Relaxed point defects in MgB2 (P6/mmm)

Each is one defect in a periodic cell, named by the atoms that it adds and removes. Nearby atoms may have rearranged, and its site needn't be the most stable one. Unless it was free, the lattice is the bulk crystal's, which may come from another functional.

Zn in place of one Mg atom (B48Mg23Zn), relaxed in r2SCAN:
72
Lattice="6.1355 0 -7.0274 -3.0677 5.3135 -7.0274 3.0677 5.3135 7.0274" pbc="T T T"
Mg 3.068 5.313 -10.534
B 3.068 3.542 -8.786
B 1.534 4.428 -8.786
B 4.602 4.428 -8.786
B 1.534 6.199 -8.786
B 4.602 6.199 -8.786
B 3.068 7.085 -8.786
Mg 1.534 2.657 -7.027
Mg 4.605 2.651 -7.029
Mg -0.006 5.313 -7.029
Mg 3.068 5.313 -7.029
Mg 4.605 7.976 -7.029
B 4.607 0.883 -5.267
B 3.071 1.77 -5.28
B 6.135 1.765 -5.267
B -0.003 3.545 -5.28
B 3.069 3.541 -5.273
B 6.135 3.539 -5.28
B -1.539 4.431 -5.267
B 1.533 4.428 -5.273
B 4.602 4.427 -5.273
B -1.539 6.196 -5.267
B 1.533 6.199 -5.273
B 4.602 6.2 -5.273
B -0.003 7.082 -5.28
B 3.069 7.086 -5.273
B 6.135 7.088 -5.28
B 3.071 8.857 -5.28
B 6.135 8.862 -5.267
B 4.607 9.744 -5.267
Mg 3.068 0 -3.514
Mg -1.534 2.657 -3.514
Mg 1.536 2.66 -3.518
Mg 4.6 2.66 -3.51
Mg 0.004 5.313 -3.51
Mg 3.068 5.313 -3.514
Mg 6.132 5.313 -3.518
Mg 1.536 7.967 -3.518
Mg 4.6 7.967 -3.51
B 1.529 0.883 -1.761
B 0 1.765 -1.761
B 3.067 3.541 -1.755
B 1.534 4.427 -1.755
B 4.603 4.428 -1.755
B 7.674 4.431 -1.761
B 1.534 6.2 -1.755
B 4.603 6.199 -1.755
B 7.674 6.196 -1.761
B 3.067 7.086 -1.755
B 0 8.862 -1.761
B 1.529 9.744 -1.761
B 3.064 1.77 -1.748
B 0.001 3.539 -1.748
B 6.138 3.545 -1.748
B 0.001 7.088 -1.748
B 6.138 7.082 -1.748
B 3.064 8.857 -1.748
Zn 0 0 0
Mg 1.531 2.651 0.001
Mg 4.602 2.657 0
Mg 0 5.313 0
Mg 3.068 5.313 0.001
Mg 6.142 5.313 0.001
Mg 1.531 7.976 0.001
B 3.067 3.542 1.758
B 1.534 4.428 1.758
B 4.602 4.428 1.758
B 1.534 6.199 1.758
B 4.602 6.199 1.758
B 3.067 7.085 1.758
Mg 1.534 2.657 3.514
Mg 3.068 5.313 3.506
